Relaxed structures: Cmcm InI(001) on P63/mmc BN(0001)

2 cells of InI(001) on 12 of BN(0001), with [100] along [11-20]; the film is strained by +3.1% and +3.0% in the plane and −3.3% along its normal. The learned potential PET-MAD placed the film on the substrate, for up to three pairs of terminations. DFT then relaxed up to 6 Å on each side of the interface, with the rest of the substrate held and the rest of the film rigid, and the same atoms of each slab alone.

The interface (72 B, 20 I, 20 In and 72 N atoms), relaxed in r2SCAN+rVV10:
184
Lattice="-5.0046 0 0 0 -13.0023 0 0 0 53.76" pbc="T T F"
N -3.737 -12.28 6.542
N -1.235 -12.28 6.542
B -4.988 -11.557 6.542
B -2.486 -11.557 6.542
N -4.988 -10.113 6.542
N -2.486 -10.113 6.542
B -3.737 -9.39 6.542
B -1.234 -9.39 6.542
N -3.737 -7.946 6.542
N -1.235 -7.946 6.542
B -4.988 -7.223 6.542
B -2.486 -7.223 6.542
N -4.988 -5.779 6.542
N -2.486 -5.779 6.542
B -3.737 -5.056 6.542
B -1.234 -5.056 6.542
N -3.737 -3.611 6.542
N -1.235 -3.611 6.542
B -4.988 -2.889 6.542
B -2.486 -2.889 6.542
N -4.988 -1.444 6.542
N -2.486 -1.444 6.542
B -3.737 -0.722 6.542
B -1.234 -0.722 6.542
B -3.763 -12.289 9.865
B -1.261 -12.289 9.865
N -2.512 -11.567 9.865
N -0.01 -11.567 9.865
B -2.512 -10.122 9.865
B -0.01 -10.122 9.865
N -3.763 -9.4 9.865
N -1.261 -9.4 9.865
B -3.763 -7.955 9.865
B -1.261 -7.955 9.865
N -2.512 -7.233 9.865
N -0.01 -7.233 9.865
B -2.512 -5.788 9.865
B -0.01 -5.788 9.865
N -3.763 -5.066 9.865
N -1.261 -5.066 9.865
B -3.763 -3.621 9.865
B -1.261 -3.621 9.865
N -2.512 -2.898 9.865
N -0.01 -2.898 9.865
B -2.512 -1.454 9.865
B -0.01 -1.454 9.865
N -3.763 -0.732 9.865
N -1.261 -0.732 9.865
N -3.753 -12.28 13.234
N -1.251 -12.28 13.234
B -2.502 -11.558 13.234
B 0 -11.558 13.234
N -2.502 -10.113 13.234
N 0 -10.113 13.234
B -3.753 -9.39 13.234
B -1.251 -9.39 13.234
N -3.753 -7.946 13.234
N -1.251 -7.946 13.234
B -2.502 -7.223 13.234
B 0 -7.223 13.234
N -2.502 -5.779 13.234
N 0 -5.779 13.234
B -3.753 -5.056 13.234
B -1.251 -5.056 13.234
N -3.753 -3.612 13.234
N -1.251 -3.612 13.234
B -2.502 -2.889 13.234
B 0 -2.889 13.234
N -2.502 -1.445 13.234
N 0 -1.445 13.234
B -3.753 -0.722 13.234
B -1.251 -0.722 13.234
B -3.753 -12.28 16.469
B -1.251 -12.28 16.469
N -2.502 -11.558 16.469
N 0 -11.558 16.469
B -2.502 -10.113 16.469
B 0 -10.113 16.469
N -3.753 -9.39 16.469
N -1.251 -9.39 16.469
B -3.753 -7.946 16.469
B -1.251 -7.946 16.469
N -2.502 -7.223 16.469
N 0 -7.223 16.469
B -2.502 -5.779 16.469
B 0 -5.779 16.469
N -3.753 -5.056 16.469
N -1.251 -5.056 16.469
B -3.753 -3.612 16.469
B -1.251 -3.612 16.469
N -2.502 -2.889 16.469
N 0 -2.889 16.469
B -2.502 -1.445 16.469
B 0 -1.445 16.469
N -3.753 -0.722 16.469
N -1.251 -0.722 16.469
N -3.767 -12.266 19.8
N -1.265 -12.266 19.801
B -2.516 -11.544 19.801
B -0.014 -11.544 19.801
N -2.516 -10.099 19.802
N -0.014 -10.099 19.802
B -3.767 -9.377 19.8
B -1.265 -9.377 19.8
N -3.768 -7.932 19.799
N -1.265 -7.932 19.799
B -2.517 -7.21 19.8
B -0.014 -7.21 19.8
N -2.516 -5.765 19.8
N -0.014 -5.765 19.8
B -3.767 -5.043 19.801
B -1.265 -5.043 19.801
N -3.767 -3.598 19.803
N -1.265 -3.598 19.802
B -2.516 -2.876 19.801
B -0.014 -2.876 19.801
N -2.517 -1.431 19.8
N -0.015 -1.431 19.8
B -3.768 -0.709 19.801
B -1.266 -0.709 19.8
B -3.794 -12.258 23.113
B -1.292 -12.257 23.125
N -2.543 -11.534 23.13
N -0.04 -11.534 23.13
B -2.543 -10.09 23.136
B -0.04 -10.09 23.133
N -3.794 -9.366 23.141
N -1.292 -9.366 23.14
B -3.795 -7.919 23.11
B -1.292 -7.919 23.113
N -2.543 -7.2 23.105
N -0.041 -7.2 23.08
B -2.542 -5.756 23.121
B -0.041 -5.757 23.114
N -3.794 -5.033 23.128
N -1.292 -5.032 23.128
B -3.794 -3.589 23.131
B -1.291 -3.589 23.137
N -2.543 -2.865 23.14
N -0.04 -2.866 23.14
B -2.544 -1.418 23.112
B -0.04 -1.419 23.11
N -3.794 -0.699 23.073
N -1.291 -0.699 23.112
I -0.861 -6.962 26.627
I -3.354 -0.457 26.638
In -0.86 -10.094 26.668
In -3.366 -3.592 26.663
In -3.349 -6.386 28.746
In -0.86 -12.887 28.751
I -3.36 -9.641 28.803
I -0.859 -3.142 28.802
In -0.859 -10.29 31.126
I -0.857 -7.03 31.124
In -3.361 -3.789 31.126
I -3.36 -0.529 31.124
In -0.856 -12.931 33.403
I -3.362 -9.688 33.402
In -3.359 -6.43 33.403
I -0.859 -3.187 33.402
In -0.859 -10.29 35.68
I -0.857 -7.03 35.678
In -3.361 -3.789 35.68
I -3.36 -0.529 35.678
In -0.856 -12.931 37.956
I -3.362 -9.688 37.956
In -3.359 -6.43 37.956
I -0.859 -3.187 37.956
In -0.859 -10.29 40.233
I -0.857 -7.03 40.232
In -3.361 -3.789 40.233
I -3.36 -0.529 40.232
In -0.856 -12.931 42.51
I -3.362 -9.688 42.509
In -3.359 -6.43 42.51
I -0.859 -3.187 42.509
I -0.862 -7.111 44.823
I -3.364 -0.61 44.823
In -0.842 -10.369 44.916
In -3.344 -3.868 44.916
In -3.368 -6.761 47.047
In -0.866 -0.26 47.047
I -3.367 -9.927 47.093
I -0.864 -3.426 47.093

The strained slab of Cmcm InI(001) alone (20 I and 20 In atoms), relaxed in r2SCAN+rVV10:
40
Lattice="-5.0046 0 0 0 -13.0023 0 0 0 33.6" pbc="T T F"
I -0.847 -6.971 6.538
I -3.351 -0.468 6.538
In -0.854 -10.081 6.69
In -3.358 -3.578 6.693
In -0.838 -12.941 8.683
In -3.333 -6.439 8.683
I -3.355 -9.695 8.78
I -0.853 -3.193 8.781
In -0.854 -10.393 11.119
I -0.853 -7.133 11.118
In -3.356 -3.892 11.119
I -3.355 -0.632 11.118
I -3.357 -9.791 13.395
In -3.354 -6.533 13.396
I -0.855 -3.29 13.395
In -0.852 -0.032 13.396
In -0.854 -10.393 15.673
I -0.853 -7.133 15.671
In -3.356 -3.892 15.673
I -3.355 -0.632 15.671
I -3.357 -9.791 17.949
In -3.354 -6.533 17.95
I -0.855 -3.29 17.949
In -0.852 -0.032 17.95
In -0.854 -10.393 20.227
I -0.853 -7.133 20.225
In -3.356 -3.892 20.227
I -3.355 -0.632 20.225
I -3.357 -9.791 22.503
In -3.354 -6.533 22.503
I -0.855 -3.29 22.503
In -0.852 -0.032 22.503
I -0.857 -7.214 24.817
I -3.36 -0.713 24.817
In -0.837 -10.472 24.909
In -3.34 -3.971 24.909
In -3.363 -6.864 27.04
In -0.861 -0.363 27.04
I -3.362 -10.03 27.086
I -0.86 -3.529 27.086
